Relaxed structures from a DFT study of BCl3 adsorbed on bare In0.5Ga0.5As(110)

They can include metastable forms and reference structures, such as a clean host or a free molecule. Learned potentials proposed many of the starting structures, and made any amorphous part.

A slab (As30BCl3Ga15In15), relaxed in r2SCAN+rVV10 with the first 24 atoms held:
64
Lattice="10.1604 0 0 -0.0606 14.3474 0 0 0 30" pbc="T T F"
As 9.29 2.441 5
As 2.495 7.223 5.001
As 5.863 12.005 5.002
As 2.868 0.101 5.187
As 6.235 4.884 5.186
As 9.6 9.665 5.185
In 0.324 0.246 5.726
In 3.692 5.027 5.726
In 7.057 9.808 5.729
Ga 7.025 2.679 5.833
Ga 0.23 7.46 5.834
Ga 3.598 12.243 5.835
As 5.894 1.146 7.337
In 0.028 3.471 7.277
As 9.26 5.927 7.338
In 3.393 8.253 7.279
As 2.467 10.711 7.339
In 6.761 13.036 7.279
Ga 3.418 1.101 7.382
Ga 6.785 5.884 7.382
Ga -0.008 10.668 7.379
As 2.648 3.445 7.492
As 6.013 8.226 7.495
As 9.381 13.01 7.493
As 9.276 9.506 9.393
As 2.487 14.336 9.433
In 6.847 2.299 9.495
As 9.472 2.291 9.542
Ga 3.445 4.683 9.494
As 5.937 4.77 9.451
In 0.069 7.059 9.497
As 2.693 7.053 9.544
Ga 6.795 9.478 9.486
As 6.05 11.841 9.543
In 3.433 11.891 9.465
Ga -0.002 14.273 9.482
As 2.532 3.506 11.476
As 5.928 8.31 11.505
In 0.044 10.702 11.525
As 9.239 13.118 11.454
As 6.051 1.01 11.635
Ga 0.069 3.405 11.647
Ga 3.449 8.247 11.597
As 2.651 10.589 11.578
Ga 6.768 13.011 11.627
In 3.419 1.043 11.705
In 6.826 5.838 11.722
As 9.463 5.79 11.673
Ga 7.14 2.56 13.154
In 3.702 4.991 13.237
Ga 0.466 7.292 13.178
Ga 3.545 12.12 13.243
In 6.902 9.905 13.306
In 0.255 0.087 13.393
As 9.454 9.389 13.71
As 9.468 2.512 13.822
As 2.775 7.361 13.823
As 5.936 12.214 13.849
As 6.163 4.624 13.98
As 2.71 14.259 13.976
Cl 1.959 10.681 15.218
Cl 9.468 12.296 15.166
B 0.097 10.567 15.307
Cl 9.749 9.81 16.867
